Relaxed surfaces of Fe2GaZn (P4/mmm)

Miller indices refer to the conventional cell with roughly a = 3.7 Å, c = 3.7 Å. A slab's termination, or an adsorbate's site, needn't be the most stable one. Unless it was free, the lattice is the bulk crystal's, which may come from another functional.

A (111) slab (20 Fe, 10 Ga and 10 Zn atoms), relaxed in r2SCAN:
40
Lattice="5.1841 0 0 0 9.2035 0 0 0 22.7069" pbc="T T F"
Zn 0 4.583 6.879
Ga 2.592 4.586 6.862
Ga 0 9.188 6.862
Zn 2.592 9.185 6.879
Fe 1.299 2.244 7.169
Fe 3.885 2.244 7.169
Fe 1.293 6.845 7.169
Fe 3.891 6.845 7.169
Fe 1.301 0.839 9.221
Fe 3.883 0.839 9.221
Ga 0 3.176 9.199
Zn 2.592 3.185 9.197
Fe 1.291 5.441 9.221
Fe 3.893 5.441 9.221
Zn 0 7.787 9.197
Ga 2.592 7.777 9.199
Zn 0 1.682 11.353
Ga 2.592 1.682 11.353
Fe 1.296 3.983 11.353
Fe 3.888 3.983 11.353
Ga 0 6.283 11.353
Zn 2.592 6.283 11.353
Fe 1.296 8.584 11.353
Fe 3.888 8.584 11.353
Ga 0 0.188 13.508
Zn 2.592 0.178 13.51
Fe 1.301 2.524 13.486
Fe 3.883 2.524 13.486
Zn 0 4.78 13.51
Ga 2.592 4.789 13.508
Fe 1.291 7.126 13.486
Fe 3.893 7.126 13.486
Fe 1.299 1.12 15.538
Fe 3.885 1.12 15.538
Fe 1.293 5.721 15.538
Fe 3.891 5.721 15.538
Ga 0 3.379 15.845
Zn 2.592 3.382 15.828
Zn 0 7.983 15.828
Ga 2.592 7.98 15.845

A (100) slab (12 Fe, 6 Ga and 6 Zn atoms), relaxed in r2SCAN with the first 8 atoms held:
24
Lattice="3.6657 0 0 0 7.6046 0 0 0 23.3043" pbc="T T F"
Ga 0 0 10.736
Fe 1.833 1.901 10.736
Ga 0 3.802 10.736
Fe 1.833 5.703 10.736
Zn 1.833 0 12.569
Fe 0 1.901 12.569
Zn 1.833 3.802 12.569
Fe 0 5.703 12.569
Ga 0 0 6.94
Ga 0 3.802 6.94
Fe 1.833 1.901 7.147
Fe 1.833 5.703 7.147
Zn 1.833 0 8.893
Fe 0 1.901 8.894
Zn 1.833 3.802 8.893
Fe 0 5.703 8.894
Ga 0 0 14.403
Fe 1.833 1.901 14.399
Ga 0 3.802 14.403
Fe 1.833 5.703 14.399
Fe 0 1.901 16.063
Fe 0 5.703 16.063
Zn 1.833 0 16.323
Zn 1.833 3.802 16.323

A (110) slab (16 Fe, 8 Ga and 8 Zn atoms), relaxed in r2SCAN:
32
Lattice="5.1841 0 0 0 7.6046 0 0 0 24.5082" pbc="T T F"
Fe 1.297 1.901 7.385
Fe 3.887 1.901 7.385
Ga 2.592 3.939 8.22
Zn 0 3.967 8.192
Zn 0 7.44 8.192
Ga 2.592 7.468 8.22
Fe 1.315 5.703 9.645
Fe 3.869 5.703 9.645
Fe 1.285 1.901 9.754
Fe 3.899 1.901 9.754
Zn 2.592 0.002 10.936
Ga 0 3.82 10.921
Zn 2.592 3.801 10.936
Ga 0 7.587 10.921
Fe 1.294 5.703 12.207
Fe 3.89 5.703 12.207
Fe 1.298 1.901 12.301
Fe 3.886 1.901 12.301
Ga 2.592 0.017 13.587
Zn 0 3.804 13.572
Ga 2.592 3.785 13.587
Zn 0 7.602 13.572
Fe 1.307 5.703 14.755
Fe 3.877 5.703 14.755
Fe 1.277 1.901 14.862
Fe 3.907 1.901 14.862
Ga 0 0.137 16.288
Zn 2.592 0.165 16.316
Zn 2.592 3.637 16.316
Ga 0 3.666 16.288
Fe 1.295 5.703 17.124
Fe 3.889 5.703 17.124

A (221) slab (40 Fe, 20 Ga and 20 Zn atoms), relaxed in r2SCAN:
80
Lattice="5.1841 0 0 0 16.0684 0 0 0 26.4072" pbc="T T F"
Ga 0 15.93 7.136
Zn 2.592 16.004 7.083
Fe 1.291 5.557 7.833
Fe 3.893 5.557 7.833
Fe 1.298 13.855 7.907
Fe 3.886 13.855 7.907
Ga 0 3.362 8.031
Zn 2.592 3.353 8.012
Zn 0 11.647 8.138
Ga 2.592 11.636 8.126
Fe 1.282 1.293 8.909
Fe 3.902 1.293 8.909
Fe 1.312 9.526 9.005
Fe 3.872 9.526 9.005
Ga 0 7.306 9.201
Zn 2.592 7.278 9.244
Zn 0 15.233 9.664
Ga 2.592 15.234 9.652
Fe 1.309 4.924 10.114
Fe 3.875 4.924 10.114
Fe 1.292 13.024 10.237
Fe 3.892 13.024 10.237
Zn 0 2.739 10.686
Ga 2.592 2.724 10.67
Ga 0 10.854 10.771
Zn 2.592 10.867 10.777
Fe 1.3 8.588 11.301
Fe 3.884 8.588 11.301
Fe 1.302 0.542 11.428
Fe 3.882 0.542 11.428
Zn 0 6.379 11.82
Ga 2.592 6.382 11.837
Ga 0 14.392 12.087
Zn 2.592 14.388 12.088
Fe 1.298 4.124 12.543
Fe 3.886 4.124 12.543
Fe 1.295 12.187 12.679
Fe 3.889 12.187 12.679
Ga 0 1.927 13.204
Zn 2.592 1.927 13.204
Zn 0 9.961 13.204
Ga 2.592 9.961 13.204
Fe 1.295 7.735 13.729
Fe 3.889 7.735 13.729
Fe 1.298 15.797 13.865
Fe 3.886 15.797 13.865
Ga 0 5.529 14.321
Zn 2.592 5.534 14.32
Zn 0 13.543 14.588
Ga 2.592 13.539 14.572
Fe 1.302 3.311 14.98
Fe 3.882 3.311 14.98
Fe 1.3 11.334 15.107
Fe 3.884 11.334 15.107
Ga 0 9.067 15.637
Zn 2.592 9.055 15.631
Zn 0 1.114 15.722
Ga 2.592 1.129 15.738
Fe 1.292 6.898 16.171
Fe 3.892 6.898 16.171
Fe 1.309 14.997 16.294
Fe 3.875 14.997 16.294
Zn 0 4.689 16.744
Ga 2.592 4.687 16.756
Ga 0 12.615 17.207
Zn 2.592 12.644 17.165
Fe 1.312 10.395 17.403
Fe 3.872 10.395 17.403
Fe 1.282 2.561 17.499
Fe 3.902 2.561 17.499
Zn 0 8.274 18.27
Ga 2.592 8.286 18.283
Ga 0 0.491 18.378
Zn 2.592 0.5 18.395
Fe 1.298 6.066 18.501
Fe 3.886 6.066 18.501
Fe 1.291 14.365 18.576
Fe 3.893 14.365 18.576
Zn 2.592 3.917 19.325
Ga 0 3.992 19.272
